Relaxed crystal structures

Fe6SnSi (P4/mmm), relaxed in r2SCAN:
{"group": "P4/mmm", "cell": {"a": 3.87, "c": 6.752}, "sites": [["Fe", "1a", 0, 0, 0], ["Fe", "1d", 0.5, 0.5, 0.5], ["Fe", "4i", 0, 0.5, 0.2285], ["Sn", "1b", 0, 0, 0.5], ["Si", "1c", 0.5, 0.5, 0]]}

ScFe10Si2 (C2/m), relaxed in r2SCAN:
{"group": "C2/m", "cell": {"a": 9.507, "b": 8.273, "c": 4.731, "beta": 119.69}, "sites": [["Sc", "2a", 0, 0, 0], ["Fe", "4i", 0.357, 0, 0.358], ["Fe", "4g", 0, 0.3598, 0], ["Fe", "4i", 0.7932, 0, 0.2925], ["Fe", "4h", 0, 0.2231, 0.5], ["Fe", "4e", 0.25, 0.25, 0], ["Si", "4f", 0.25, 0.25, 0.5]]}

Mn2Ni2GeSi (Pmn21), relaxed in r2SCAN:
{"group": "Pmn2_1", "cell": {"a": 3.589, "b": 6.058, "c": 6.946}, "sites": [["Mn", "2a", 0, 0.771, 0.172], ["Mn", "2a", 0, 0.2886, 0.3246], ["Ni", "2a", 0, 0.8809, 0.5588], ["Ni", "2a", 0, 0.3987, 0.9381], ["Ge", "2a", 0, 0.0095, 0.87], ["Si", "2a", 0, 0.5129, 0.6262]]}
